Relaxed surfaces of FeNi3Ge4 (Pm)

Miller indices refer to the conventional cell with roughly a = 5.4 Å, b = 3.3 Å, c = 5.9 Å, beta = 90.2°. A slab's termination, or an adsorbate's site, needn't be the most stable one. Unless it was free, the lattice is the bulk crystal's, which may come from another functional.

A (011) slab (8 Fe, 32 Ge and 24 Ni atoms), relaxed in r2SCAN with the first 24 atoms held:
64
Lattice="5.3841 0 0 0.0283 13.5813 0 0 0 24.8491" pbc="T T F"
Ni 2.673 1.887 10.801
Ni 0.03 5.272 10.796
Ni 2.687 8.678 10.801
Ni 0.044 12.063 10.796
Fe 5.367 2.475 11.137
Ni 2.742 5.849 11.125
Fe 5.381 9.266 11.137
Ni 2.756 12.64 11.125
Ge 1.04 0.461 11.925
Ge 1.669 3.868 11.932
Ge 1.054 7.251 11.925
Ge 1.683 10.659 11.932
Ge 3.739 2.198 12.917
Ge 4.389 5.616 12.93
Ge 3.753 8.989 12.917
Ge 4.403 12.407 12.93
Ni 2.673 0.218 13.725
Ni 0.03 3.603 13.719
Ni 2.687 7.009 13.725
Ni 0.044 10.394 13.719
Ni 2.742 4.181 14.049
Ni 2.756 10.971 14.049
Fe 5.367 0.807 14.061
Fe 5.381 7.597 14.061
Ge 3.614 5.469 7.081
Ge 3.628 12.259 7.081
Ge 4.386 2.02 7.162
Ge 4.4 8.811 7.162
Ni 2.709 3.435 8.021
Ni 5.327 6.779 8.022
Ni 2.724 10.226 8.021
Ni 5.341 13.57 8.022
Ni 2.775 0.661 8.231
Fe 5.299 4.048 8.155
Ni 2.789 7.451 8.231
Fe 5.313 10.838 8.155
Ge 1.034 2.028 8.907
Ge 1.675 5.472 8.915
Ge 1.048 8.819 8.907
Ge 1.689 12.263 8.915
Ge 3.734 3.879 10.041
Ge 3.748 10.67 10.041
Ge 4.347 0.49 10.057
Ge 4.362 7.281 10.057
Ge 1.672 2.206 14.797
Ge 1.074 5.576 14.805
Ge 1.686 8.997 14.797
Ge 1.088 12.367 14.805
Ge 3.72 0.627 15.926
Ge 4.407 3.993 15.945
Ge 3.734 7.417 15.926
Ge 4.421 10.784 15.945
Ni 0.116 1.976 16.601
Ni 2.657 5.404 16.601
Ni 0.131 8.767 16.601
Ni 2.671 12.194 16.601
Ni 2.703 2.646 16.825
Ni 2.717 9.437 16.825
Fe 0.047 6.03 16.955
Fe 0.061 12.82 16.955
Ge 1.796 0.665 17.746
Ge 1.041 4.001 17.703
Ge 1.81 7.456 17.746
Ge 1.055 10.792 17.703

A (101) slab (6 Fe, 24 Ge and 18 Ni atoms), relaxed in r2SCAN with the first 20 atoms held:
48
Lattice="3.3662 0 0 0 15.9522 0 0 0 25.2001" pbc="T T F"
Ge 0 4.386 10.168
Ge 0 12.362 10.168
Ge 1.683 6.491 11.051
Ge 1.683 14.467 11.051
Ge 1.683 1.802 11.69
Ge 1.683 9.778 11.69
Fe 0 0.085 11.822
Fe 0 8.061 11.822
Ni 1.683 4.132 11.851
Ni 1.683 12.108 11.851
Ni 0 2.397 13.356
Ni 1.683 6.422 13.379
Ni 0 10.373 13.356
Ni 1.683 14.398 13.379
Ge 0 4.729 13.535
Ge 0 12.705 13.535
Ge 0 0.035 14.149
Ge 0 8.011 14.149
Ge 1.683 2.14 15.032
Ge 1.683 10.116 15.032
Ge 1.683 2.581 7.073
Ge 1.683 10.557 7.073
Ge 1.683 6.149 7.665
Ge 1.683 14.125 7.665
Fe 0 4.309 7.769
Fe 0 12.286 7.769
Ni 1.683 0.456 8.079
Ni 1.683 8.432 8.079
Ni 0 6.699 9.352
Ni 0 14.675 9.352
Ge 0 1.084 9.543
Ni 1.683 2.805 9.451
Ge 0 9.06 9.543
Ni 1.683 10.781 9.451
Ge 1.683 5.484 15.703
Ge 1.683 13.46 15.703
Fe 0 3.723 15.803
Fe 0 11.699 15.803
Ni 1.683 7.812 15.861
Ni 1.683 15.788 15.861
Ni 0 6.114 17.198
Ni 0 14.09 17.198
Ni 1.683 2.184 17.353
Ni 1.683 10.16 17.353
Ge 0 0.468 17.538
Ge 0 8.445 17.538
Ge 0 3.867 18.164
Ge 0 11.843 18.164

A (10-1) slab (6 Fe, 24 Ge and 18 Ni atoms), relaxed in r2SCAN with the first 20 atoms held:
48
Lattice="3.3662 0 0 0 15.9903 0 0 0 25.1654" pbc="T T F"
Ge 0 3.204 10.152
Ge 0 11.199 10.152
Ge 1.683 1.14 11.042
Ge 1.683 9.136 11.042
Ge 1.683 5.838 11.682
Ge 1.683 13.833 11.682
Ni 1.683 3.513 11.825
Ni 0 7.53 11.785
Ni 1.683 11.508 11.825
Ni 0 15.526 11.785
Fe 0 5.212 13.315
Fe 0 13.207 13.315
Ni 1.683 1.192 13.376
Ni 1.683 9.187 13.376
Ge 0 2.89 13.476
Ge 0 10.886 13.476
Ge 0 7.564 14.124
Ge 0 15.559 14.124
Ge 1.683 5.5 15.013
Ge 1.683 13.495 15.013
Ge 1.683 4.959 7.104
Ge 1.683 12.954 7.104
Ge 1.683 1.578 7.632
Ge 1.683 9.573 7.632
Ni 0 3.287 7.854
Ni 0 11.283 7.854
Ni 1.683 7.202 7.975
Ni 1.683 15.197 7.975
Fe 0 0.887 9.274
Fe 0 8.882 9.274
Ni 1.683 4.823 9.461
Ge 0 6.524 9.456
Ni 1.683 12.818 9.461
Ge 0 14.519 9.456
Ge 1.683 2.193 15.663
Ni 0 3.872 15.735
Ge 1.683 10.189 15.663
Ni 0 11.867 15.735
Ni 1.683 7.854 15.845
Ni 1.683 15.849 15.845
Ni 1.683 5.539 17.288
Ni 1.683 13.534 17.288
Fe 0 1.628 17.358
Fe 0 9.623 17.358
Ge 0 7.205 17.564
Ge 0 15.201 17.564
Ge 0 4.005 18.114
Ge 0 12 18.114

A (111) slab (10 Fe, 40 Ge and 30 Ni atoms), relaxed in r2SCAN with the first 24 atoms held:
80
Lattice="6.3497 0 0 -2.7568 13.0974 0 0 0 26.712" pbc="T T F"
Ge 1.415 5.357 11.143
Ge 3.212 11.905 11.143
Ni -0.867 5.705 11.931
Ni 0.93 12.253 11.931
Fe 4.551 3.06 12.211
Fe -0.003 9.609 12.211
Ge 2.278 3.393 12.998
Ge 4.075 9.941 12.998
Ni 0.482 1.83 13.201
Ni 2.278 8.379 13.201
Ge 3.722 6.543 13.317
Ge -0.832 13.091 13.317
Ge 4.555 0.972 13.41
Ge 0.002 7.521 13.41
Ni 1.433 5.678 13.514
Ni 3.229 12.227 13.514
Ge -0.369 4.116 13.713
Ge 1.427 10.665 13.713
Ni 3.699 4.464 14.501
Ni -0.855 11.013 14.501
Fe 2.766 1.819 14.781
Fe 4.563 8.368 14.781
Ge 0.494 2.152 15.569
Ge 2.29 8.701 15.569
Fe 1.426 5.335 7.634
Fe 3.223 11.883 7.634
Ge -0.874 5.824 7.672
Ge 0.923 12.373 7.672
Ge 1.715 3.057 8.084
Ge 3.511 9.606 8.084
Ge 5.412 2.424 8.195
Ni 3.843 4.156 8.246
Ge 0.859 8.973 8.195
Ni -0.71 10.705 8.246
Ni 3.264 1.481 8.463
Ni -1.289 8.03 8.463
Ge 1.392 0.076 8.551
Ge 3.188 6.624 8.551
Ni 5.418 0.364 9.361
Ni 0.865 6.912 9.361
Fe 0.045 4.264 9.459
Fe 1.842 10.813 9.459
Ge 4.069 4.665 10.454
Ge -0.484 11.213 10.454
Ni 2.268 3.1 10.577
Ni 4.065 9.649 10.577
Ge 3.708 1.243 10.78
Ge 0 2.22 10.83
Ge -0.846 7.791 10.78
Ge 1.796 8.769 10.83
Ni 1.423 0.376 10.963
Ni 3.219 6.925 10.963
Ni 5.067 0.575 15.807
Ni 0.514 7.124 15.807
Ge 1.934 5.265 15.922
Ge 4.587 6.269 15.943
Ge 3.731 11.814 15.922
Ge 0.034 12.818 15.943
Ni -0.346 4.42 16.112
Ni 1.45 10.968 16.112
Ge 4.201 2.857 16.269
Ge -0.352 9.406 16.269
Ni 1.899 3.198 17.137
Ni 3.696 9.747 17.137
Fe 1.022 0.624 17.382
Fe 2.818 7.173 17.382
Ni 5.006 5.973 18.243
Ni 0.452 12.522 18.243
Ge 5.052 0.868 18.267
Ge 0.498 7.417 18.267
Ni 4.404 3.308 18.503
Ni -0.149 9.856 18.503
Ge 0.235 4.366 18.586
Ge 2.831 5.033 18.561
Ge 2.031 10.915 18.586
Ge -1.723 11.582 18.561
Ge 2.674 1.702 18.956
Ge 4.47 8.251 18.956
Ni 0.388 2.168 19.078
Ni 2.184 8.717 19.078

A (11-1) slab (10 Fe, 40 Ge and 30 Ni atoms), relaxed in r2SCAN with the first 24 atoms held:
80
Lattice="6.3497 0 0 2.8047 13.1105 0 0 0 26.7242" pbc="T T F"
Ge 3.71 3.253 11.15
Ge 8.287 9.809 11.15
Ni 1.421 2.872 11.951
Ni 5.998 9.427 11.951
Ni 6.831 5.548 12.206
Ni 5.059 12.103 12.206
Ge 4.555 5.18 13.009
Ge 2.783 11.735 13.009
Fe 4.539 0.225 13.195
Fe 2.766 6.781 13.195
Ge 5.968 2.059 13.299
Ge 4.196 8.614 13.299
Ge 2.266 1.049 13.423
Ge 6.844 7.604 13.423
Ni 3.687 2.892 13.515
Ni 8.264 9.448 13.515
Ge 1.925 4.499 13.718
Ge 6.502 11.055 13.718
Ni 5.986 4.118 14.518
Ni 4.214 10.673 14.518
Ni 0.47 0.239 14.774
Ni 5.047 6.794 14.774
Ge 2.771 6.426 15.577
Ge 7.348 12.981 15.577
Ge 4.349 5.552 7.637
Ge 8.926 12.108 7.637
Ge 2.111 2.829 7.831
Ge 6.688 9.384 7.831
Fe 6.573 4.422 8.007
Fe 4.8 10.977 8.007
Ge 1.881 6.134 8.06
Ge 6.458 12.689 8.06
Ni 1.408 0.517 8.266
Ni 5.986 7.072 8.266
Ge 5.786 1.713 8.518
Ge 4.013 8.268 8.518
Ni 4.468 3.574 8.808
Ni 2.696 10.129 8.808
Ni 3.391 1.546 9.414
Ni 7.968 8.102 9.414
Ni 2.284 4.35 9.696
Ni 6.862 10.905 9.696
Ge 6.409 3.967 10.395
Ge 4.636 10.522 10.395
Fe 4.572 5.561 10.501
Fe 2.799 12.117 10.501
Ge 1.464 0.865 10.66
Ge 6.041 7.42 10.66
Ge 2.299 6.364 10.879
Ge 6.876 12.919 10.879
Ni 5.519 1.672 10.961
Ni 3.747 8.228 10.961
Fe 2.755 1.487 15.767
Fe 7.332 8.042 15.767
Ge 6.825 2.308 15.94
Ge 4.193 3.319 15.906
Ge 5.053 8.864 15.94
Ge 2.42 9.874 15.906
Ni 1.907 4.145 16.14
Ni 6.484 10.701 16.14
Ge 6.489 5.753 16.251
Ge 4.717 12.309 16.251
Ni 4.194 5.368 17.095
Ni 8.772 11.923 17.095
Ni 5.108 1.487 17.35
Ni 3.336 8.042 17.35
Ge 2.806 1.056 18.177
Ge 7.383 7.611 18.177
Fe 0.871 2.564 18.318
Fe 5.448 9.119 18.318
Ni 6.663 5.214 18.469
Ni 4.89 11.769 18.469
Ge 5.002 3.561 18.618
Ge 2.516 4.233 18.614
Ge 3.229 10.117 18.618
Ge 7.093 10.788 18.614
Ge 0.349 0.264 18.954
Ge 4.927 6.819 18.954
Ni 2.687 6.409 19.139
Ni 7.265 12.964 19.139
